Relaxed structures: Fm-3m SrF2(110) on P4mm BaTiO3(110)

1 cell of SrF2(110) on 1 of BaTiO3(110), with [1-10] along [001]; the film is strained by −1.1% and −2.6% in the plane and +1.6% along its normal. The learned potential PET-MAD placed the film on the substrate, for up to three pairs of terminations. DFT then relaxed up to 6 Å on each side of the interface, with the rest of the substrate held and the rest of the film rigid, and the same atoms of each slab alone.

The strained slab of Fm-3m SrF2(110) alone (18 F and 9 Sr atoms), relaxed in r2SCAN+rVV10:
27
Lattice="4.0379 0 0 0 5.6231 0 0 0 30.24" pbc="T T F"
F 3.978 1.242 6.83
F 3.977 3.945 6.835
Sr 1.958 2.595 6.962
Sr 3.973 5.408 8.837
F 1.96 1.203 8.915
F 1.956 3.988 8.915
F 3.978 1.17 10.96
Sr 1.958 2.596 10.989
F 3.975 4.017 10.962
F 1.957 1.203 13.045
F 1.957 3.986 13.046
Sr 3.975 5.406 13.045
F 3.976 1.175 15.12
Sr 1.956 2.595 15.12
F 3.975 4.014 15.12
F 1.957 1.203 17.195
F 1.957 3.986 17.195
Sr 3.975 5.406 17.195
Sr 1.956 2.594 19.249
F 3.976 1.17 19.281
F 3.976 4.016 19.28
F 1.957 1.202 21.323
F 1.957 3.986 21.323
Sr 3.974 5.406 21.401
Sr 1.957 2.593 23.276
F 3.977 1.24 23.41
F 3.977 3.943 23.403
